Relaxed surfaces of SiZn4Co7 (Immm)

Miller indices refer to the conventional cell with roughly a = 4.0 Å, b = 5.6 Å, c = 11.9 Å. A slab's termination, or an adsorbate's site, needn't be the most stable one. Unless it was free, the lattice is the bulk crystal's, which may come from another functional.

A (001) slab (28 Co, 4 Si and 16 Zn atoms), relaxed in r2SCAN:
48
Lattice="4.0549 0 0 0 11.0573 0 0 0 24.3422" pbc="T T F"
Zn 2.027 5.468 6.811
Zn 2.027 10.996 6.811
Zn 2.027 2.726 6.958
Zn 2.027 8.254 6.958
Co 0 1.284 7.287
Co 0 4.14 7.298
Co 0 6.813 7.287
Co 0 9.668 7.298
Co 2.027 1.297 9.027
Co 2.027 6.826 9.027
Co 0 2.705 9.145
Co 2.027 4.12 9.067
Co 0 8.233 9.145
Co 2.027 9.648 9.067
Si 0 5.474 9.231
Si 0 11.003 9.231
Co 0 1.311 11.077
Zn 2.027 2.692 11.135
Co 0 4.094 11.092
Co 0 6.84 11.077
Zn 2.027 8.221 11.135
Co 0 9.623 11.092
Zn 2.027 5.486 11.2
Zn 2.027 11.015 11.2
Zn 0 2.69 13.142
Zn 0 8.219 13.142
Co 2.027 4.082 13.25
Zn 0 5.484 13.208
Co 2.027 9.611 13.25
Zn 0 11.012 13.208
Co 2.027 1.336 13.265
Co 2.027 6.865 13.265
Si 2.027 2.701 15.111
Si 2.027 8.23 15.111
Co 2.027 5.471 15.197
Co 2.027 11 15.197
Co 0 1.35 15.315
Co 0 4.056 15.276
Co 0 6.878 15.315
Co 0 9.585 15.276
Co 2.027 4.036 17.045
Co 2.027 9.565 17.045
Co 2.027 1.363 17.055
Co 2.027 6.892 17.055
Zn 0 5.45 17.384
Zn 0 10.979 17.384
Zn 0 2.708 17.532
Zn 0 8.237 17.532

A (101) slab (42 Co, 6 Si and 24 Zn atoms), relaxed in r2SCAN with the first 24 atoms held:
72
Lattice="6.9982 0 0 -2.5935 10.1421 0 0 0 24.9202" pbc="T T F"
Co 5.799 2.004 10.872
Co -0.122 4.598 10.857
Co 1.003 7.075 10.872
Co 2.08 9.669 10.857
Zn 1.139 2.548 11.514
Zn 2.279 5.03 11.533
Zn 3.341 7.619 11.514
Zn -2.517 10.101 11.533
Co 2.425 0.483 12.181
Co 3.542 2.977 12.191
Co 4.628 5.554 12.181
Co -1.253 8.048 12.191
Si 4.649 1.02 12.789
Co 5.75 3.556 12.789
Si -0.147 6.091 12.789
Co 0.954 8.627 12.789
Co -0.126 1.558 13.396
Co 0.959 4.134 13.386
Co 2.076 6.629 13.396
Co 3.162 9.206 13.386
Zn 2.223 2.082 14.044
Zn 4.425 7.153 14.044
Zn 3.363 4.563 14.063
Zn -1.433 9.634 14.063
Co -0.18 1.569 7.225
Co 0.9 4.136 7.22
Co 2.022 6.641 7.225
Co 3.102 9.207 7.22
Zn 2.345 2.014 7.495
Zn 3.493 4.526 7.47
Zn 4.547 7.085 7.495
Zn -1.303 9.598 7.47
Co 4.782 2.472 8.123
Co -0.014 7.543 8.123
Co -1.145 5.021 8.181
Co 1.057 10.092 8.181
Co -0.099 3.049 9.048
Co 2.103 8.12 9.048
Si 5.78 0.529 9.076
Si 0.984 5.6 9.076
Co 1.07 1.029 9.48
Co 2.167 3.614 9.451
Co 3.272 6.1 9.48
Co 4.369 8.686 9.451
Zn 3.416 1.566 10.141
Zn 4.551 4.047 10.145
Zn -1.38 6.637 10.141
Zn -0.245 9.118 10.145
Co 3.517 0.034 14.692
Co 4.63 2.506 14.719
Co -1.279 5.105 14.692
Co -0.166 7.577 14.719
Zn -0.033 3.059 15.349
Zn 2.17 8.131 15.349
Zn 5.912 0.459 15.368
Zn 1.117 5.53 15.368
Co 1.243 1.015 16.068
Co 2.355 3.481 16.1
Co 3.446 6.086 16.068
Co 4.558 8.552 16.1
Co 4.598 4.083 16.537
Co -0.198 9.154 16.537
Si 3.459 1.524 16.591
Si -1.337 6.595 16.591
Co 5.64 2.073 17.215
Co 0.844 7.144 17.215
Co -0.246 4.651 17.259
Co 1.956 9.722 17.259
Zn 6.92 0.053 17.883
Zn 0.936 2.603 17.903
Zn 2.124 5.124 17.883
Zn 3.138 7.674 17.903
